Relaxed point defects in In4GeS4 (Pa-3)

Each is one defect in a periodic cell, named by the atoms that it adds and removes. Nearby atoms may have rearranged, and its site needn't be the most stable one. Unless it was free, the lattice is the bulk crystal's, which may come from another functional.

In in place of one Ge atom (Ge7In33S32, charge +3), loosely relaxed in r2SCAN:
72
Lattice="12.3044 0 0 0 12.3044 0 0 0 12.3044" pbc="T T T"
In 0.826 1.015 0.337
In 11.168 2.94 0.432
In 6.868 8.947 0.356
In 8.924 5.824 0.694
In 9.457 11.942 0.677
S 11.349 5.313 0.94
S 9.262 8.32 0.916
S 7.069 11.353 0.943
S 8.897 2.123 0.973
Ge 4.916 7.399 1.176
S 5.385 3.069 2.027
S 1.062 9.078 1.968
In 5.932 5.514 2.668
In 3.522 8.898 2.801
S 4.003 11.395 2.99
S 2.008 5.419 3.108
S 10.107 11.401 3.112
S 8.358 5.311 3.156
In 0.147 10.884 3.21
In 3.42 3.441 3.447
In 11.769 5.443 3.402
In 9.402 8.856 3.391
In 6.527 11.598 3.359
In 8.863 2.816 3.456
S 11.352 3.04 4.001
S 6.999 9.202 4.058
Ge 7.42 1.217 4.923
Ge 11.021 7.455 4.928
S 4.993 4.994 4.999
S 3.152 8.368 5.293
S 3.072 2.013 5.411
S 0.965 11.378 5.392
In 3.465 11.785 5.408
In 2.678 5.934 5.557
In 0.711 8.901 5.899
In 5.517 2.68 5.958
In 11.538 3.405 6.523
In 6.919 9.5 6.59
In 8.954 0.396 6.877
In 9.479 6.609 6.892
S 11.373 0.971 7.033
S 9.162 4.088 7.038
S 7.02 7.038 7.003
S 9.319 10.191 7.082
Ge 1.206 4.88 7.448
Ge 4.964 11.033 7.419
S 5.281 3.145 8.384
S 0.969 9.216 8.361
In 3.481 9.405 8.826
In 5.831 0.7 8.94
In 2.78 3.382 8.911
In 0.37 6.814 8.999
S 2.134 0.916 9.058
S 4.078 6.962 9.158
S 8.324 0.942 9.263
S 10.17 7.126 9.288
In 11.896 0.828 9.434
In 8.889 3.429 9.485
In 6.61 6.883 9.47
In 9.575 9.59 9.542
S 11.34 3.19 10.183
S 7.118 9.294 10.155
Ge 7.407 4.938 11.036
Ge 11.14 11.17 11.073
In 3.075 0.191 11.314
S 3.272 10.023 11.299
S 5.379 0.945 11.374
S 2.975 3.978 11.399
S 0.931 7.074 11.406
In 3.354 6.511 11.547
In 0.823 9.533 11.715
In 5.398 3.412 11.786

In in place of one Ge atom (Ge7In33S32, charge +5), loosely relaxed in r2SCAN:
72
Lattice="12.3044 0 0 0 12.3044 0 0 0 12.3044" pbc="T T T"
In 10.844 3.196 0.06
In 6.844 8.996 0.307
In 8.961 5.919 0.642
In 9.545 11.712 0.718
S 11.426 5.343 0.908
S 9.25 8.371 0.914
S 7.094 11.394 0.897
S 9.045 1.954 0.97
Ge 4.918 7.448 1.154
S 5.579 3.131 1.965
S 0.995 9.022 2.012
In 6.037 5.622 2.64
In 3.464 8.878 2.777
In 0.274 11.086 2.985
S 3.989 11.361 2.988
S 8.453 5.295 3.103
S 2.041 5.425 3.057
S 10.128 11.337 3.158
In 3.598 3.547 3.292
In 6.496 11.493 3.295
In 8.744 2.782 3.376
In 11.805 5.5 3.391
In 9.43 8.868 3.421
In 0.861 1.463 3.5
S 6.989 9.127 4.018
S 11.292 3.111 4.11
Ge 7.403 1.103 4.86
Ge 11.01 7.444 4.94
S 5.031 4.99 4.958
S 2.854 2.025 5.115
S 3.155 8.357 5.279
S 0.949 11.31 5.37
In 3.441 11.704 5.413
In 2.691 5.922 5.514
In 5.602 2.704 5.899
In 0.704 8.865 5.868
In 6.895 9.469 6.541
In 11.528 3.442 6.686
In 9.004 0.347 6.802
S 9.101 4.056 6.948
In 9.445 6.581 6.856
S 11.4 0.979 7.021
S 6.991 7.009 6.97
S 9.297 10.145 7.028
Ge 1.216 4.957 7.441
Ge 4.958 11.008 7.436
S 5.244 3.094 8.302
S 0.952 9.254 8.338
In 3.448 9.345 8.815
In 5.925 0.686 8.89
In 2.771 3.497 8.936
S 2.007 1.026 8.976
In 0.359 6.878 8.987
S 4.065 6.932 9.146
S 8.379 0.93 9.198
S 10.15 7.049 9.248
In 8.818 3.432 9.363
In 6.596 6.883 9.431
In 11.796 0.658 9.467
In 9.529 9.511 9.49
S 11.364 3.13 10.026
S 7.067 9.283 10.104
In 3.236 0.108 10.792
Ge 7.452 4.955 10.989
Ge 11.057 11.001 11.015
S 3.19 10.08 11.342
S 5.391 0.96 11.351
S 3.02 3.972 11.414
S 0.965 7.067 11.381
In 3.376 6.497 11.55
In 5.445 3.451 11.733
In 0.741 9.497 11.787

In in place of one Ge atom (Ge7In33S32, charge -1), relaxed in r2SCAN:
72
Lattice="12.3044 0 0 0 12.3044 0 0 0 12.3044" pbc="T T T"
In 11.471 2.835 0.381
In 6.865 8.952 0.436
In 8.897 5.744 0.737
In 9.539 11.905 0.775
S 9.069 2.108 0.923
S 11.317 5.279 0.928
S 9.24 8.257 0.946
S 7.094 11.372 0.953
In 1.199 1.201 1.198
Ge 4.903 7.4 1.242
S 5.273 3.067 2.093
S 0.931 9.064 2.104
In 2.782 2.78 2.772
In 5.732 5.436 2.778
In 3.382 8.884 2.774
In 0.385 11.468 2.827
S 8.247 5.243 3.133
S 2.101 5.273 3.06
S 4.067 11.335 3.052
S 10.143 11.318 3.166
In 11.888 5.427 3.348
In 8.886 2.777 3.374
In 9.513 8.878 3.409
In 6.582 11.55 3.387
S 11.337 3.061 4.055
S 7.066 9.164 4.082
Ge 7.409 1.241 4.897
Ge 11.067 7.39 4.9
S 5.219 5.214 5.212
S 3.146 8.239 5.238
S 3.067 2.099 5.264
S 0.931 11.314 5.271
In 2.784 5.726 5.431
In 3.352 11.884 5.418
In 5.439 2.779 5.721
In 0.749 8.892 5.742
In 11.549 3.394 6.573
In 6.891 9.538 6.598
In 8.952 0.435 6.866
In 9.536 6.603 6.884
S 11.373 0.959 7.084
S 9.159 4.087 7.06
S 7.103 7.106 7.102
S 9.276 10.219 7.107
Ge 1.246 4.898 7.396
Ge 4.9 11.065 7.382
S 5.249 3.137 8.237
S 0.951 9.237 8.257
In 5.745 0.743 8.89
In 2.783 3.382 8.879
In 0.439 6.862 8.948
In 3.413 9.514 8.877
S 2.112 0.933 9.065
S 8.257 0.953 9.24
S 4.084 7.066 9.16
S 10.224 7.111 9.267
In 11.906 0.782 9.531
In 8.882 3.415 9.509
In 6.6 6.886 9.533
In 9.578 9.576 9.573
S 11.323 3.175 10.14
S 7.114 9.268 10.221
Ge 7.388 4.902 11.06
Ge 11.099 11.094 11.089
S 5.276 0.933 11.311
S 3.059 4.064 11.331
S 3.174 10.145 11.318
S 0.964 7.086 11.367
In 2.835 0.386 11.467
In 3.396 6.579 11.549
In 5.426 3.352 11.878
In 0.784 9.533 11.899

In in place of one Ge atom (Ge7In33S32, charge +2, atomic moments summing to 0.6 μB), loosely relaxed in r2SCAN:
72
Lattice="12.3044 0 0 0 12.3044 0 0 0 12.3044" pbc="T T T"
In 11.276 2.886 0.413
In 6.872 8.948 0.37
In 0.822 0.829 0.701
In 8.94 5.791 0.69
In 9.472 11.919 0.745
S 11.363 5.28 0.94
S 9.257 8.292 0.917
S 7.065 11.358 0.939
S 8.951 2.12 0.951
Ge 4.901 7.421 1.182
S 5.388 3.078 2.012
S 0.973 9.085 2.058
In 5.934 5.527 2.663
In 3.436 8.9 2.767
In 0.308 11.31 2.94
S 4.018 11.382 2.996
S 8.36 5.28 3.145
S 2.006 5.41 3.098
S 10.124 11.364 3.148
In 8.878 2.78 3.422
In 3.425 3.44 3.434
In 11.761 5.42 3.402
In 9.469 8.881 3.388
In 6.54 11.567 3.364
S 11.357 3.021 4.023
S 7.038 9.186 4.06
Ge 7.436 1.198 4.915
Ge 11.024 7.432 4.923
S 4.991 4.993 4.991
S 3.147 8.366 5.264
S 0.942 11.39 5.293
S 3.082 2.013 5.395
In 3.418 11.771 5.405
In 2.669 5.938 5.548
In 0.694 8.947 5.785
In 5.53 2.671 5.942
In 11.542 3.383 6.542
In 6.914 9.499 6.588
In 8.963 0.387 6.886
In 9.485 6.603 6.891
S 9.165 4.08 7.05
S 7.025 7.034 7.011
S 11.376 0.953 7.068
S 9.309 10.181 7.107
Ge 1.202 4.887 7.446
Ge 4.943 11.031 7.409
S 0.946 9.248 8.281
S 5.271 3.147 8.366
In 3.434 9.441 8.838
In 5.794 0.698 8.938
In 2.769 3.384 8.909
S 2.136 0.919 9.046
In 0.381 6.866 8.955
S 4.079 6.997 9.147
S 8.293 0.936 9.261
S 10.178 7.121 9.284
In 11.917 0.801 9.484
In 8.896 3.408 9.496
In 6.607 6.883 9.476
In 9.584 9.586 9.573
S 11.343 3.172 10.179
S 7.12 9.285 10.166
Ge 7.411 4.926 11.031
Ge 11.144 11.15 11.117
S 3.231 10.066 11.298
In 2.965 0.268 11.362
S 5.32 0.934 11.365
S 2.994 4.008 11.385
S 0.935 7.065 11.37
In 3.363 6.534 11.532
In 5.402 3.396 11.767
In 0.815 9.504 11.82

In in place of one Ge atom (Ge7In33S32, charge +4, atomic moments summing to 0.6 μB), loosely relaxed in r2SCAN:
72
Lattice="12.3044 0 0 0 12.3044 0 0 0 12.3044" pbc="T T T"
In 10.816 3.212 0.049
In 6.829 8.983 0.332
In 8.937 5.911 0.664
In 9.529 11.71 0.734
S 11.409 5.347 0.915
S 9.239 8.363 0.92
S 7.077 11.383 0.917
S 9.041 1.956 0.99
Ge 4.903 7.443 1.195
S 5.515 3.122 1.978
S 0.964 9.116 2.068
In 5.988 5.573 2.66
In 3.433 8.896 2.798
In 1.16 1.654 2.954
In 0.29 11.26 3.013
S 4 11.374 3.034
S 8.423 5.281 3.108
S 2.032 5.57 3.072
In 3.408 3.488 3.195
S 10.118 11.343 3.166
In 6.518 11.522 3.332
In 8.833 2.778 3.421
In 11.82 5.48 3.404
In 9.448 8.875 3.429
S 11.398 3.043 4.027
S 7 9.138 4.025
Ge 7.403 1.147 4.883
S 4.971 4.942 4.917
Ge 11.015 7.431 4.937
S 2.967 2.003 5.288
S 3.178 8.37 5.306
S 0.932 11.306 5.395
In 2.712 5.936 5.525
In 3.399 11.74 5.456
In 5.469 2.639 5.845
In 0.711 8.875 5.834
In 6.873 9.447 6.546
In 11.594 3.379 6.607
In 8.992 0.336 6.804
In 9.454 6.57 6.847
S 9.17 4.039 6.914
S 11.396 0.94 7.044
S 6.992 6.983 6.973
S 9.273 10.13 7.046
Ge 1.237 4.929 7.431
Ge 4.941 10.996 7.44
S 5.279 3.099 8.287
S 0.934 9.23 8.327
In 3.422 9.349 8.822
In 5.917 0.686 8.875
In 2.819 3.489 8.92
S 2.001 1.028 9.013
In 0.363 6.854 8.976
S 8.375 0.926 9.205
S 4.06 6.939 9.164
S 10.151 7.036 9.246
In 8.823 3.428 9.326
In 6.59 6.869 9.436
In 11.781 0.658 9.487
In 9.527 9.496 9.503
S 11.36 3.132 10.026
S 7.065 9.262 10.124
In 3.235 0.104 10.819
Ge 7.459 4.937 10.985
Ge 11.047 10.994 11.033
S 5.398 0.951 11.344
S 3.034 3.977 11.405
S 0.96 7.064 11.378
S 3.166 10.074 11.356
In 3.374 6.503 11.573
In 5.453 3.438 11.761
In 0.719 9.487 11.843

In in place of one S atom (Ge8In33S31, charge +1), loosely relaxed in r2SCAN:
72
Lattice="12.3044 0 0 0 12.3044 0 0 0 12.3044" pbc="T T T"
In 11.587 2.767 0.381
In 6.871 8.844 0.482
In 9.503 11.843 0.681
In 8.973 5.69 0.758
S 7.062 11.316 0.849
S 9.21 2.063 0.881
S 11.414 5.189 0.95
S 9.285 8.206 0.931
Ge 1.268 1.256 1.195
Ge 4.963 7.242 1.429
S 5.208 2.958 2.063
S 0.946 9.187 2.087
In 2.734 2.784 2.729
In 0.435 11.576 2.717
In 3.396 8.891 2.75
S 4.082 11.355 2.979
S 8.373 5.126 3.148
In 5.82 5.208 3.117
S 10.217 11.335 3.057
S 2.187 5.258 3.155
In 9.056 2.669 3.339
In 6.592 11.502 3.272
In 11.94 5.424 3.375
In 9.552 8.892 3.369
S 7.079 9.123 4.038
S 11.474 3.025 4.063
Ge 7.581 1.079 4.795
Ge 11.091 7.425 4.883
S 3.17 2.158 5.15
S 3.055 8.37 5.231
S 0.922 11.477 5.162
In 5.632 2.724 5.304
In 3.366 11.91 5.334
In 2.509 5.897 5.595
In 0.677 9.059 5.745
In 5.175 5.504 6.228
In 6.805 9.568 6.518
In 11.477 3.315 6.582
In 9.585 6.523 6.845
In 8.96 0.33 6.882
S 9.091 4.04 7.042
S 11.362 0.888 7.094
S 7.048 7.043 7.089
S 9.204 10.116 7.103
Ge 4.825 11.097 7.353
Ge 1.029 4.911 7.485
S 5.213 3.333 7.99
S 0.918 9.263 8.272
In 5.704 0.855 8.755
In 2.741 3.466 8.852
In 3.378 9.571 8.934
In 0.35 6.9 9.023
S 2.121 0.988 9.146
S 8.196 0.96 9.195
S 4.069 7.118 9.267
S 10.124 7.07 9.26
In 11.91 0.732 9.521
In 8.909 3.39 9.518
In 6.575 6.874 9.621
In 9.503 9.531 9.578
S 11.356 3.114 10.176
S 7.054 9.245 10.243
Ge 11.069 11.048 11.031
Ge 7.44 4.881 11.084
S 5.253 1.004 11.204
S 3.062 4.056 11.322
S 0.958 7.116 11.416
S 3.136 10.246 11.373
In 2.835 0.476 11.525
In 3.389 6.558 11.68
In 5.439 3.398 11.876
In 0.754 9.553 11.882

In in place of one S atom (Ge8In33S31, charge +3), relaxed in r2SCAN:
72
Lattice="12.3044 0 0 0 12.3044 0 0 0 12.3044" pbc="T T T"
In 11.604 2.839 0.351
In 6.918 8.943 0.388
In 8.903 5.693 0.756
In 9.497 11.887 0.756
S 9.249 2.108 0.935
S 7.08 11.362 0.938
S 9.326 8.229 0.99
S 11.371 5.265 1.061
Ge 1.305 1.38 1.198
Ge 5.025 7.309 1.252
In 12.28 7.951 1.504
S 5.254 2.979 2.1
In 2.811 2.837 2.767
In 5.811 5.323 2.793
In 0.189 12.195 3.039
S 2.059 5.265 3.076
S 4.058 11.331 3.062
S 10.142 11.314 3.135
S 8.312 5.201 3.164
In 4.238 8.841 3.205
In 8.896 2.726 3.393
In 6.577 11.693 3.362
In 11.86 5.219 3.538
In 9.437 8.837 3.483
S 11.385 2.823 4.083
S 6.95 9.229 4.078
Ge 7.385 1.291 4.954
Ge 11.017 7.312 4.957
S 3.015 2.113 5.205
S 5.236 5.219 5.209
S 0.95 11.312 5.202
S 3.158 8.23 5.402
In 3.374 11.913 5.433
In 2.816 5.703 5.461
In 0.713 8.89 5.674
In 5.398 2.799 5.776
In 11.551 3.315 6.619
In 6.851 9.557 6.639
In 8.919 0.434 6.898
In 9.456 6.565 6.948
S 9.256 10.209 7.009
S 11.364 0.892 7.084
S 9.175 4.055 7.08
S 7.041 7.115 7.1
Ge 1.257 4.821 7.377
Ge 4.913 11.138 7.411
S 5.203 3.155 8.286
S 0.996 9.212 8.279
In 0.353 6.785 8.846
In 3.527 9.51 8.881
In 5.732 0.781 8.964
In 2.759 3.403 8.977
S 2.062 0.96 9.236
S 8.247 0.944 9.282
S 4.052 7.063 9.252
S 10.188 7.143 9.294
In 11.842 0.855 9.512
In 8.873 3.402 9.538
In 6.574 6.867 9.538
In 9.471 9.601 9.461
S 11.352 3.243 10.18
S 7.05 9.272 10.193
In 0.713 9.714 10.974
Ge 10.898 11.196 10.957
Ge 7.383 4.903 11.071
S 0.923 7.206 11.314
S 5.218 0.955 11.394
S 2.997 4.101 11.432
S 3.108 10.203 11.355
In 2.813 0.405 11.575
In 3.364 6.611 11.629
In 5.394 3.39 11.888

In in place of one S atom (Ge8In33S31, charge +5), relaxed in r2SCAN:
72
Lattice="12.3044 0 0 0 12.3044 0 0 0 12.3044" pbc="T T T"
In 11.566 2.882 0.423
In 6.854 8.885 0.427
In 8.982 5.734 0.714
In 9.247 12.017 0.838
S 11.435 5.296 0.944
S 9.259 8.278 0.854
S 9.175 2.201 0.965
S 6.914 11.321 1.004
Ge 1.281 1.461 1.265
Ge 4.898 7.32 1.287
In 1.769 8.989 1.354
S 5.264 2.943 2.136
In 2.828 2.866 2.838
In 5.782 5.304 2.793
S 10.169 11.262 3.019
In 0.187 12.219 3.045
S 2.128 5.303 3.102
S 8.292 5.268 3.119
S 4.066 11.289 3.14
In 9.481 8.754 3.316
In 8.908 2.815 3.447
In 11.916 5.306 3.379
In 4.382 8.804 3.393
In 6.57 11.677 3.451
S 11.415 2.887 4.024
S 6.998 9.205 4.111
Ge 10.98 7.262 4.866
Ge 7.445 1.29 4.99
S 5.272 5.191 5.231
S 0.921 11.282 5.196
S 3.049 2.107 5.27
In 2.856 5.694 5.497
S 3.169 8.224 5.508
In 0.686 8.835 5.474
In 3.334 11.912 5.476
In 5.448 2.776 5.814
In 11.602 3.31 6.543
In 6.886 9.485 6.662
In 9.025 0.346 6.879
In 9.458 6.506 6.895
S 11.453 0.879 7.054
S 9.222 3.979 7.097
S 7.043 7.056 7.14
S 9.297 10.125 7.059
Ge 1.316 4.756 7.389
Ge 4.926 11.058 7.407
S 1.01 9.043 8.112
S 5.352 3.047 8.344
In 0.371 6.629 8.943
In 3.496 9.438 8.859
In 5.702 0.641 9.04
In 2.886 3.405 8.966
S 2.171 0.952 9.233
S 3.993 7.023 9.314
S 10.172 7.035 9.282
S 8.513 0.729 9.411
In 12.013 1.022 9.452
In 9.362 9.405 9.49
In 8.986 3.4 9.578
In 6.536 6.773 9.569
S 11.442 3.319 10.222
S 6.966 9.216 10.208
In 0.287 9.759 10.391
Ge 10.226 11.731 10.679
Ge 7.415 4.843 11.101
S 2.603 10.312 11.271
S 5.213 0.918 11.442
S 2.995 4.074 11.444
S 0.696 7.411 11.395
In 2.776 0.53 11.649
In 3.184 6.586 11.646
In 5.412 3.373 11.935

In in place of one S atom (Ge8In33S31, charge -1), loosely relaxed in r2SCAN:
72
Lattice="12.3044 0 0 0 12.3044 0 0 0 12.3044" pbc="T T T"
In 6.861 8.957 0.325
In 11.6 2.771 0.463
In 9.022 5.679 0.678
In 9.564 11.855 0.722
S 11.468 5.204 0.947
S 9.245 8.215 0.864
S 7.141 11.361 0.887
S 9.227 2.056 0.956
Ge 4.928 7.419 1.122
Ge 1.312 1.325 1.326
S 0.959 9.233 2.052
S 5.263 3.225 2.151
In 3.426 8.916 2.687
In 5.862 5.681 2.849
In 0.461 11.607 2.769
In 2.852 2.853 2.854
S 8.425 5.171 3.046
S 4.101 11.387 2.988
S 10.242 11.303 3.086
S 2.146 5.265 3.233
In 9.54 8.852 3.319
In 6.618 11.535 3.32
In 8.912 2.699 3.424
In 11.933 5.369 3.406
S 7.086 9.136 4.013
S 11.384 2.998 4.091
Ge 7.414 1.131 4.921
Ge 11.074 7.396 4.854
S 3.057 8.427 5.162
S 0.949 11.469 5.202
S 3.211 2.14 5.265
In 3.411 11.927 5.363
In 5.537 5.538 5.541
In 2.846 5.872 5.685
In 0.686 9.02 5.674
In 5.661 2.845 5.868
In 6.826 9.544 6.513
In 11.523 3.322 6.61
In 9.546 6.525 6.82
In 8.945 0.324 6.855
S 7.029 7.028 7.021
S 11.351 0.888 7.127
S 9.125 4.026 7.084
S 9.245 10.099 7.054
Ge 1.129 4.907 7.419
Ge 4.856 11.067 7.389
S 0.869 9.227 8.216
S 5.173 3.032 8.431
In 3.321 9.537 8.849
In 2.703 3.418 8.917
In 5.676 0.665 9.031
In 0.327 6.843 8.956
S 4.027 7.084 9.126
S 8.213 0.867 9.243
S 2.058 0.956 9.232
S 10.102 7.057 9.238
In 8.849 3.323 9.539
In 6.529 6.824 9.541
In 9.526 9.525 9.519
In 11.854 0.727 9.551
S 7.063 9.241 10.103
S 11.302 3.088 10.244
Ge 11.041 11.033 11.028
Ge 7.391 4.857 11.074
S 3.086 10.247 11.301
S 2.999 4.095 11.386
S 0.904 7.124 11.356
S 5.193 0.945 11.478
In 3.337 6.61 11.524
In 2.76 0.465 11.61
In 0.728 9.549 11.85
In 5.371 3.404 11.938

In in place of one S atom (Ge8In33S31, charge -3), loosely relaxed in r2SCAN:
72
Lattice="12.3044 0 0 0 12.3044 0 0 0 12.3044" pbc="T T T"
In 11.606 2.758 0.42
In 6.88 8.918 0.436
In 8.936 5.737 0.733
In 9.561 11.861 0.717
S 9.185 2.091 0.901
S 11.357 5.196 0.89
S 7.107 11.368 0.914
S 9.264 8.25 0.956
Ge 1.179 1.141 1.331
Ge 4.894 7.465 1.314
S 5.222 3.012 2.071
In 0.486 8.416 2.281
In 2.741 2.721 2.721
In 5.745 5.414 2.704
In 0.441 11.222 2.73
In 3.189 8.92 2.808
S 2.132 5.181 3.033
S 8.262 5.188 3.106
S 4.153 11.37 3.055
S 10.093 11.48 3.167
In 11.912 5.578 3.308
In 8.949 2.74 3.356
In 9.656 8.983 3.408
In 6.653 11.534 3.361
S 11.375 3.148 4.019
S 7.152 9.164 4.076
Ge 7.415 1.243 4.871
Ge 11.056 7.422 5.007
S 3.042 2.106 5.201
S 5.251 5.193 5.16
S 0.968 11.408 5.282
In 2.823 5.737 5.409
S 3.264 8.219 5.408
In 3.383 11.89 5.381
In 5.424 2.77 5.685
In 0.841 8.945 5.672
In 11.527 3.405 6.538
In 6.856 9.516 6.58
In 8.906 0.435 6.877
S 11.335 0.965 7.044
In 9.492 6.607 6.994
S 9.147 4.057 7.123
S 7.031 7.089 7.133
S 9.236 10.221 7.1
Ge 1.221 4.913 7.332
Ge 4.866 11.053 7.384
S 5.185 3.116 8.217
S 0.891 9.276 8.222
In 5.668 0.728 8.917
In 2.724 3.432 8.891
In 0.41 6.88 8.875
In 3.326 9.559 8.904
S 2.063 0.987 9.184
S 4.054 7.119 9.213
S 8.189 0.941 9.257
S 10.195 7.105 9.39
In 11.829 0.758 9.489
In 8.887 3.39 9.562
In 6.554 6.918 9.563
In 9.55 9.58 9.57
S 11.347 3.144 10.196
S 7.085 9.295 10.215
Ge 11.125 11.063 11.027
Ge 7.384 4.92 11.07
S 0.972 7.057 11.245
S 5.168 0.947 11.347
S 3.052 4.09 11.336
S 3.088 10.24 11.331
In 2.71 0.446 11.592
In 3.381 6.631 11.618
In 5.409 3.373 11.866
In 0.715 9.499 12.059

In in place of one S atom (Ge8In33S31, charge +2, atomic moments summing to 0.5 μB), relaxed in r2SCAN:
72
Lattice="12.3044 0 0 0 12.3044 0 0 0 12.3044" pbc="T T T"
In 11.587 2.781 0.39
In 6.9 8.911 0.435
In 9.511 11.873 0.695
In 8.962 5.723 0.769
S 9.199 2.093 0.886
S 11.39 5.208 0.947
S 9.28 8.233 0.941
S 7.068 11.358 0.865
Ge 1.251 1.241 1.203
Ge 4.898 7.401 1.287
S 5.212 3.024 2.148
S 0.918 9.188 2.088
In 2.72 2.772 2.728
In 3.357 8.933 2.746
In 0.407 11.578 2.738
In 5.787 5.389 2.824
S 4.062 11.378 3.012
S 2.17 5.25 3.101
S 10.191 11.366 3.086
S 8.29 5.18 3.176
In 9.003 2.726 3.334
In 6.575 11.485 3.288
In 11.916 5.432 3.363
In 9.554 8.916 3.386
S 7.074 9.115 4.041
S 11.428 3.042 4.05
Ge 7.603 1.07 4.79
Ge 11.09 7.422 4.885
S 3.088 2.15 5.181
S 3.112 8.301 5.217
S 0.92 11.42 5.178
In 3.343 11.893 5.379
In 5.54 2.502 5.473
In 2.518 5.84 5.518
In 0.714 9.003 5.749
In 5.314 5.423 6.123
In 6.818 9.571 6.523
In 11.498 3.316 6.567
In 9.587 6.521 6.844
In 8.977 0.345 6.902
S 11.384 0.891 7.088
S 9.116 4.041 7.062
S 7.05 7.039 7.092
S 9.218 10.127 7.088
Ge 4.847 11.103 7.38
Ge 1.091 4.876 7.495
S 5.22 3.304 8.04
S 0.936 9.262 8.262
In 5.738 0.823 8.84
In 2.758 3.415 8.893
In 3.389 9.562 8.935
In 0.37 6.903 8.99
S 2.136 0.953 9.162
S 8.227 0.959 9.224
S 4.079 7.097 9.2
S 10.146 7.067 9.25
In 11.915 0.73 9.521
In 8.94 3.398 9.538
In 6.579 6.87 9.627
In 9.53 9.531 9.56
S 11.389 3.123 10.181
S 7.07 9.254 10.209
Ge 11.068 11.055 11.038
Ge 7.445 4.88 11.098
S 5.244 0.994 11.271
S 3.073 4.05 11.35
S 0.942 7.099 11.394
S 3.142 10.211 11.384
In 2.823 0.434 11.547
In 3.363 6.556 11.596
In 5.45 3.389 11.911
In 0.744 9.538 11.875

In in place of one S atom (Ge8In33S31, charge -2, atomic moments summing to 0.6 μB), loosely relaxed in r2SCAN:
72
Lattice="12.3044 0 0 0 12.3044 0 0 0 12.3044" pbc="T T T"
In 11.587 2.743 0.421
In 6.884 8.908 0.452
In 8.937 5.72 0.727
In 9.533 11.859 0.706
S 9.184 2.078 0.923
S 11.36 5.174 0.91
S 9.266 8.229 0.946
S 7.097 11.356 0.925
Ge 1.216 1.183 1.29
Ge 4.904 7.464 1.342
S 5.212 3.022 2.078
In 0.525 8.224 2.174
In 0.56 11.185 2.526
In 5.741 5.416 2.734
In 2.747 2.714 2.752
In 3.205 8.915 2.827
S 2.112 5.157 3.074
S 8.263 5.185 3.107
S 4.156 11.359 3.072
S 10.24 11.377 3.077
In 8.931 2.739 3.373
In 11.878 5.469 3.352
In 9.624 8.935 3.399
In 6.638 11.543 3.369
S 11.365 3.076 4.051
S 7.148 9.173 4.08
Ge 7.425 1.23 4.885
Ge 11.067 7.394 4.977
S 0.937 11.32 5.105
S 3.037 2.078 5.22
S 5.249 5.17 5.181
In 2.823 5.727 5.438
S 3.253 8.21 5.415
In 3.342 11.861 5.388
In 5.425 2.747 5.695
In 0.834 8.9 5.722
In 11.55 3.395 6.568
In 6.831 9.524 6.582
In 8.934 0.435 6.873
S 11.375 0.943 7.03
In 9.497 6.618 6.967
S 9.167 4.073 7.111
S 7.037 7.099 7.136
S 9.22 10.22 7.087
Ge 1.221 4.939 7.374
Ge 4.85 11.068 7.395
S 5.191 3.135 8.217
S 0.892 9.294 8.239
In 5.685 0.749 8.903
In 2.739 3.46 8.904
In 3.33 9.586 8.936
In 0.423 6.898 8.963
S 2.071 1.008 9.178
S 8.206 0.952 9.24
S 4.038 7.144 9.244
S 10.195 7.118 9.357
In 11.844 0.792 9.475
In 8.871 3.403 9.546
In 9.517 9.576 9.543
In 6.545 6.925 9.567
S 11.327 3.156 10.204
S 7.073 9.301 10.229
Ge 11.032 11.124 10.969
Ge 7.381 4.928 11.066
S 5.197 0.977 11.337
S 3.042 4.126 11.351
S 0.962 7.196 11.363
S 3.05 10.287 11.361
In 2.751 0.503 11.573
In 3.383 6.661 11.65
In 5.402 3.403 11.873
In 0.641 9.69 12.029

Ge in place of one In atom (Ge9In31S32, charge -1), loosely relaxed in r2SCAN:
72
Lattice="12.3044 0 0 0 12.3044 0 0 0 12.3044" pbc="T T T"
In 6.842 8.942 0.446
In 11.603 2.803 0.451
In 8.953 5.7 0.706
In 9.558 11.876 0.754
S 9.236 8.233 0.941
S 9.231 2.089 0.981
S 11.405 5.248 0.972
S 7.12 11.379 0.956
Ge 1.254 1.223 1.243
Ge 4.868 7.348 1.176
S 0.929 9.131 2.012
S 5.203 2.994 2.096
In 5.716 5.392 2.74
In 3.387 8.858 2.712
In 0.447 11.517 2.74
In 2.753 2.728 2.772
S 4.082 11.313 3.021
S 2.088 5.176 3.056
S 8.242 5.209 3.094
S 10.241 11.326 3.124
In 8.931 2.774 3.428
In 11.877 5.42 3.429
In 9.562 8.873 3.401
In 6.601 11.575 3.379
S 7.109 9.193 4.045
S 11.367 3.055 4.123
Ge 7.415 1.246 4.916
Ge 11.054 7.399 4.99
S 3.053 2.039 5.21
S 5.245 5.177 5.176
S 3.142 8.206 5.155
S 0.949 11.332 5.179
In 3.384 11.824 5.403
In 2.805 5.66 5.453
In 5.423 2.757 5.722
In 0.784 8.901 5.723
In 6.909 9.547 6.558
In 11.665 3.477 6.666
In 8.968 0.473 6.892
In 9.492 6.65 7.01
S 7.026 7.118 7.036
S 11.396 0.998 7.095
S 9.278 10.249 7.124
S 9.232 4.115 7.15
Ge 4.932 11.059 7.382
Ge 1.312 5.072 7.539
S 5.249 3.085 8.236
S 1.084 9.264 8.218
Ge 0.15 7.116 8.794
In 5.744 0.715 8.927
In 2.773 3.374 8.882
In 3.517 9.485 8.916
S 2.086 0.913 9.191
S 4.202 7.069 9.157
S 8.257 0.956 9.277
In 11.871 0.747 9.528
In 6.81 6.985 9.538
S 9.665 7.152 9.486
In 8.898 3.423 9.584
In 9.388 9.653 9.608
S 11.361 3.121 10.247
S 6.926 9.438 10.248
S 0.898 7.062 11.045
Ge 11.053 11.064 11.048
Ge 7.344 4.911 11.083
S 5.199 0.906 11.357
S 3.019 4.032 11.366
In 3.352 6.55 11.446
S 3.1 10.168 11.359
In 2.768 0.388 11.557
In 0.706 9.453 11.785
In 5.395 3.341 11.885
